Relaxed surfaces of Cd5S5HCl (Pmn21)

Miller indices refer to the conventional cell with roughly a = 4.0 Å, b = 45.5 Å, c = 5.9 Å. A slab's termination, or an adsorbate's site, needn't be the most stable one. Unless it was free, the lattice is the bulk crystal's, which may come from another functional.

A (010) slab (20 Cd, 4 Cl, 4 H and 20 S atoms), relaxed in r2SCAN+rVV10 with the first 35 atoms held:
48
Lattice="4.0573 0 0 0 5.8923 0 0 0 58.7111" pbc="T T F"
Cl 0 4.575 12.497
Cl 2.029 1.606 13.614
H 2.029 3.744 14.514
Cd 0 0.217 14.802
S 2.029 4.629 15.526
S 0 1.443 17.115
Cd 2.029 2.879 17.37
Cd 0 0.005 19.187
S 2.029 4.42 19.336
S 0 1.448 21.272
Cd 2.029 2.932 21.362
Cd 0 0.001 23.329
S 2.029 4.408 23.384
S 0 1.452 25.391
Cd 2.029 2.938 25.423
Cd 0 5.889 27.44
S 2.029 4.403 27.461
S 0 1.453 29.492
Cd 2.029 2.939 29.506
S 2.029 4.4 31.55
Cd 0 5.886 31.538
S 0 1.454 33.586
Cd 2.029 2.94 33.597
S 2.029 4.399 35.644
Cd 0 5.885 35.63
S 0 1.457 37.674
Cd 2.029 2.942 37.695
S 2.029 4.398 39.745
Cd 0 5.884 39.712
S 0 1.462 41.751
Cd 2.029 2.947 41.807
Cd 0 5.878 43.773
S 2.029 4.395 43.863
S 0 1.474 45.8
Cd 2.029 2.952 45.948
Cl 2.029 1.395 7.033
Cd 0 0.295 8.288
H 2.029 3.566 8.26
S 2.029 4.608 9.126
S 0 1.726 10.45
H 0 0.693 11.324
Cd 2.029 3.154 11.332
Cd 0 0.006 47.848
S 2.029 4.415 48.009
S 0 1.647 49.795
Cd 2.029 3.331 50.342
H 0 0.727 50.791
Cl 0 4.436 51.621

A (110) slab (60 Cd, 12 Cl, 12 H and 60 S atoms), relaxed in r2SCAN+rVV10 with the first 62 atoms held:
144
Lattice="5.8923 0 0 0 45.6288 0 0 0 28.0525" pbc="T T F"
Cd 0.217 27.573 11.436
Cd 2.942 4.927 11.451
S 4.398 6.968 11.634
S 1.443 29.877 11.642
Cd 2.947 9.022 11.817
Cd 0.005 31.941 11.826
S 4.395 11.071 12
S 1.448 34.017 12.012
Cd 2.952 13.147 12.185
Cd 0.001 36.066 12.194
S 4.389 15.211 12.369
S 1.452 38.119 12.378
Cd 3.163 17.515 12.575
Cd 5.889 40.161 12.56
S 1.453 42.204 12.742
Cl 1.629 19.81 12.78
H 3.676 20.981 12.884
Cd 5.886 44.243 12.924
S 4.693 21.864 12.963
S 1.454 0.653 13.106
Cd 3.133 23.968 13.151
Cd 5.885 2.689 13.288
Cl 1.606 26.209 13.351
H 3.744 27.105 13.431
S 1.457 4.725 13.47
S 4.629 28.114 13.521
Cd 5.884 6.756 13.651
Cd 2.879 29.95 13.685
S 1.462 8.786 13.833
S 4.42 31.908 13.86
Cd 5.878 10.8 14.012
Cd 2.932 33.927 14.04
S 1.474 12.819 14.193
S 4.408 35.941 14.22
Cd 5.825 14.777 14.367
Cd 2.938 37.971 14.401
S 1.683 16.613 14.531
H 0.798 17.622 14.621
S 4.403 40.001 14.583
Cl 4.553 18.517 14.701
Cd 2.939 42.038 14.764
Cd 0.187 20.759 14.901
S 4.4 44.074 14.946
Cd 2.94 0.484 15.128
S 1.747 22.863 15.089
H 0.729 23.746 15.168
S 4.399 2.523 15.31
Cl 4.575 24.916 15.273
Cd 2.942 4.566 15.493
Cd 0.217 27.212 15.477
S 4.398 6.608 15.675
S 1.443 29.516 15.683
Cd 2.947 8.661 15.858
Cd 0.005 31.58 15.867
S 4.395 10.71 16.041
S 1.448 33.656 16.053
Cd 2.952 12.786 16.226
Cd 0.001 35.705 16.236
S 4.389 14.85 16.411
S 1.452 37.758 16.419
Cd 3.163 17.154 16.616
Cd 5.889 39.8 16.601
Cl 4.627 25.692 7.344
S 1.342 29.925 7.318
S 1.487 34.174 7.732
Cd 0.15 27.793 7.858
Cd 0.263 32.052 8.056
S 1.52 38.342 8.11
Cd 0.339 36.217 8.501
S 1.529 42.477 8.475
H 4.107 21.19 8.641
S 5.186 21.994 8.647
S 1.541 0.962 8.841
Cd 0.347 40.361 8.884
S 1.621 5.056 9.285
Cd 3.902 24.099 9.255
Cd 0.348 44.487 9.256
Cd 2.649 30.223 9.444
Cl 1.604 26.365 9.48
Cd 0.385 2.976 9.649
S 1.632 9.135 9.648
H 3.598 27.353 9.624
S 4.417 28.425 9.697
S 4.342 32.101 9.766
Cd 2.856 34.153 9.857
Cd 0.415 7.051 10.028
S 1.654 13.181 10.009
S 4.365 36.173 10.15
Cd 2.877 38.234 10.229
S 1.809 17.091 10.347
Cd 0.418 11.116 10.406
S 4.366 40.272 10.52
H 0.807 17.945 10.649
Cd 2.878 42.333 10.594
H 1.106 24.027 10.707
Cd 0.418 15.127 10.818
Cl 4.633 18.939 10.824
S 2.031 23.056 10.836
Cd 0.126 21.091 10.918
S 4.367 44.371 10.888
Cd 2.883 0.807 10.962
S 4.383 2.84 11.257
Cl 4.774 25.184 11.398
Cl 1.828 19.543 16.654
S 1.436 41.887 16.796
Cd 3.072 23.636 17.135
Cd 5.83 43.92 17.091
S 1.421 0.355 17.165
S 4.978 21.671 17.216
Cl 1.686 25.787 17.229
Cd 3.364 29.6 17.235
H 4.052 20.7 17.345
H 3.753 26.782 17.403
Cd 5.824 2.393 17.458
S 1.42 4.455 17.533
Cd 3.364 33.611 17.647
S 4.755 27.636 17.706
Cd 5.823 6.493 17.824
S 1.418 8.553 17.903
S 4.6 31.546 18.044
Cd 3.362 37.676 18.024
Cd 5.802 10.574 18.196
S 1.396 12.626 18.286
S 1.471 16.302 18.355
H 0.652 17.374 18.428
S 4.579 35.592 18.405
Cd 3.331 41.751 18.404
Cd 5.595 14.504 18.608
Cl 4.55 18.362 18.573
Cd 3.294 0.24 18.797
Cd 0.956 20.628 18.798
S 4.567 39.671 18.768
Cd 3.293 4.366 19.169
S 4.487 43.764 19.211
S 2.24 22.733 19.405
H 1.161 23.537 19.412
S 4.475 2.25 19.578
Cd 3.285 8.51 19.551
S 4.466 6.385 19.943
Cd 3.209 12.675 19.996
Cd 3.096 16.934 20.194
S 4.433 10.553 20.321
S 4.289 14.802 20.735
Cl 1.681 19.035 20.708

A (120) slab (60 Cd, 12 Cl, 12 H and 60 S atoms), relaxed in r2SCAN+rVV10 with the first 92 atoms held:
144
Lattice="5.8923 0 0 0 46.1668 0 0 0 30.7121" pbc="T T F"
Cd 5.889 41.119 11.459
S 4.398 7.422 11.625
Cl 4.553 19.371 11.698
Cd 2.879 30.849 11.686
S 1.453 43.139 11.82
Cd 2.947 9.452 11.987
S 4.42 32.784 12.032
Cd 0.187 21.587 12.093
Cd 5.886 45.154 12.18
S 4.395 11.476 12.349
Cd 2.932 34.779 12.388
S 1.454 1.002 12.539
S 1.747 23.666 12.464
H 0.729 24.539 12.62
Cd 2.952 13.529 12.715
S 4.408 36.77 12.743
Cl 4.575 25.696 12.827
Cd 5.885 3.015 12.899
S 4.389 15.569 13.079
Cd 2.938 38.777 13.102
Cd 0.217 27.964 13.232
S 1.457 5.027 13.258
Cd 3.163 17.846 13.486
S 4.403 40.783 13.46
Cd 5.884 7.033 13.616
S 1.443 30.242 13.639
Cd 2.939 42.796 13.819
Cl 1.629 20.114 13.891
S 1.462 9.04 13.975
Cd 0.005 32.282 14.003
H 3.676 21.272 14.098
S 4.4 44.808 14.179
Cd 5.878 11.031 14.33
S 4.693 22.144 14.253
S 1.448 34.334 14.369
Cd 2.94 0.657 14.538
Cd 3.133 24.224 14.625
S 1.474 13.026 14.686
Cd 0.001 36.359 14.731
S 4.399 2.671 14.898
Cd 5.825 14.961 15.032
Cl 1.606 26.439 15.02
S 1.452 38.388 15.093
H 3.744 27.324 15.178
Cd 2.942 4.691 15.259
S 1.683 16.776 15.356
S 4.629 28.321 15.356
H 0.798 17.773 15.534
Cd 5.889 40.406 15.453
S 4.398 6.709 15.619
Cl 4.553 18.658 15.692
Cd 2.879 30.136 15.68
S 1.453 42.426 15.814
Cd 2.947 8.738 15.981
S 4.42 32.071 16.026
Cd 0.187 20.874 16.087
Cd 5.886 44.44 16.174
S 4.395 10.763 16.343
Cd 2.932 34.066 16.382
S 1.454 0.289 16.534
S 1.747 22.953 16.459
H 0.729 23.826 16.614
Cd 2.952 12.816 16.709
S 4.408 36.057 16.738
Cl 4.575 24.983 16.821
Cd 5.885 2.301 16.893
S 4.389 14.856 17.074
Cd 2.938 38.064 17.096
Cd 0.217 27.251 17.226
S 1.457 4.314 17.252
Cd 3.163 17.133 17.48
S 4.403 40.07 17.454
Cd 5.884 6.32 17.61
S 1.443 29.528 17.633
Cd 2.939 42.083 17.813
Cl 1.629 19.401 17.885
S 1.462 8.327 17.969
Cd 0.005 31.568 17.997
H 3.676 20.558 18.092
S 4.693 21.431 18.248
S 4.4 44.095 18.173
Cd 5.878 10.318 18.324
S 1.448 33.621 18.363
Cd 2.94 46.11 18.533
Cd 3.133 23.51 18.619
S 1.474 12.313 18.68
Cd 0.001 35.645 18.725
S 4.399 1.958 18.892
Cd 5.825 14.248 19.026
Cl 1.606 25.726 19.014
S 1.452 37.675 19.087
Cd 2.942 3.978 19.253
H 3.85 28.302 7.234
S 4.788 29.267 7.222
S 4.542 33.265 7.836
Cd 3.391 31.14 8.199
S 4.505 37.369 8.529
Cd 3.361 35.212 8.774
Cl 4.333 26.141 8.952
S 4.56 41.434 9.315
Cd 5.849 28.361 9.365
Cd 3.348 39.311 9.499
S 1.41 30.712 9.603
Cd 0.037 32.863 9.911
S 4.892 22.58 10.044
S 4.569 45.487 10.033
H 3.941 21.632 10.137
Cd 3.362 43.364 10.224
S 1.44 34.951 10.335
Cd 5.862 37.02 10.62
S 4.583 3.348 10.738
Cd 3.51 24.623 10.752
Cd 3.356 1.238 10.944
Cl 1.492 27.025 10.997
S 1.438 39.051 11.075
H 3.564 27.99 11.325
S 4.502 28.957 11.447
Cd 3.343 5.236 11.643
Cd 0.397 39.861 19.069
S 1.556 16.141 19.265
H 0.618 17.108 19.387
S 4.385 6.046 19.637
Cl 4.438 18.072 19.715
Cd 0.41 43.859 19.768
Cd 0.564 20.475 19.96
S 1.636 41.749 19.974
Cd 2.916 8.077 20.092
S 4.386 10.146 20.377
Cd 0.415 1.733 20.488
H 0.995 23.465 20.575
S 1.946 22.518 20.668
S 1.623 45.777 20.679
Cd 2.983 12.234 20.801
S 4.356 14.385 21.109
Cd 0.402 5.786 21.213
Cd 2.903 16.736 21.347
S 1.614 3.664 21.397
Cl 1.387 18.956 21.76
Cd 0.415 9.885 21.938
S 1.559 7.728 22.184
Cd 0.445 13.957 22.513
S 1.595 11.832 22.876
S 1.842 15.83 23.49
H 0.904 16.796 23.478

A (010) slab (40 Cd, 8 Cl, 8 H and 40 S atoms), relaxed in r2SCAN+rVV10 with the first 50 atoms held:
96
Lattice="4.0573 0 0 0 5.8923 0 0 0 104.1592" pbc="T T F"
S 0 1.453 29.492
Cd 2.029 2.939 29.506
S 2.029 4.4 31.55
Cd 0 5.886 31.538
S 0 1.454 33.586
Cd 2.029 2.94 33.597
S 2.029 4.399 35.644
Cd 0 5.885 35.63
S 0 1.457 37.674
Cd 2.029 2.942 37.695
S 2.029 4.398 39.745
Cd 0 5.884 39.712
S 0 1.462 41.751
Cd 2.029 2.947 41.807
Cd 0 5.878 43.773
S 2.029 4.395 43.863
S 0 1.474 45.8
Cd 2.029 2.952 45.948
Cd 0 5.825 47.766
S 2.029 4.389 48.02
S 0 1.683 49.609
Cd 2.029 3.163 50.334
H 0 0.798 50.622
Cl 0 4.553 51.521
Cl 2.029 1.629 52.638
Cd 0 0.187 53.771
H 2.029 3.676 53.813
S 2.029 4.693 54.7
S 0 1.747 55.884
H 0 0.729 56.77
Cd 2.029 3.133 56.812
Cl 0 4.575 57.946
Cl 2.029 1.606 59.062
H 2.029 3.744 59.962
Cd 0 0.217 60.25
S 2.029 4.629 60.974
S 0 1.443 62.563
Cd 2.029 2.879 62.818
Cd 0 0.005 64.635
S 2.029 4.42 64.784
S 0 1.448 66.72
Cd 2.029 2.932 66.81
Cd 0 0.001 68.777
S 2.029 4.408 68.832
S 0 1.452 70.839
Cd 2.029 2.938 70.871
S 2.029 4.403 72.909
Cd 0 5.889 72.888
S 0 1.453 74.94
Cd 2.029 2.939 74.954
Cl 2.029 1.374 6.783
Cd 0 0.272 8.037
H 2.029 3.543 8.006
S 2.029 4.585 8.873
S 0 1.701 10.202
H 0 0.669 11.078
Cd 2.029 3.134 11.081
Cl 0 4.543 12.251
Cl 2.029 1.586 13.37
H 2.029 3.723 14.316
Cd 0 0.215 14.573
S 2.029 4.62 15.324
S 0 1.425 16.92
Cd 2.029 2.876 17.195
Cd 0 0.012 19.025
S 2.029 4.406 19.183
S 0 1.435 21.143
Cd 2.029 2.94 21.241
Cd 0 0.013 23.233
S 2.029 4.399 23.291
S 0 1.444 25.327
Cd 2.029 2.952 25.363
Cd 0 0.01 27.408
S 2.029 4.395 27.433
Cd 0 0.009 77.019
S 2.029 4.395 77.024
S 0 1.452 79.095
Cd 2.029 2.959 79.105
Cd 0 0.013 81.172
S 2.029 4.399 81.181
S 0 1.455 83.247
Cd 2.029 2.962 83.262
Cd 0 0.014 85.321
S 2.029 4.399 85.34
S 0 1.46 87.393
Cd 2.029 2.967 87.427
Cd 0 0.011 89.457
S 2.029 4.398 89.511
S 0 1.466 91.523
Cd 2.029 2.965 91.608
Cd 0 5.879 93.561
S 2.029 4.397 93.696
S 0 1.633 95.499
Cd 2.029 3.317 96.032
H 0 0.721 96.502
Cl 0 4.424 97.312
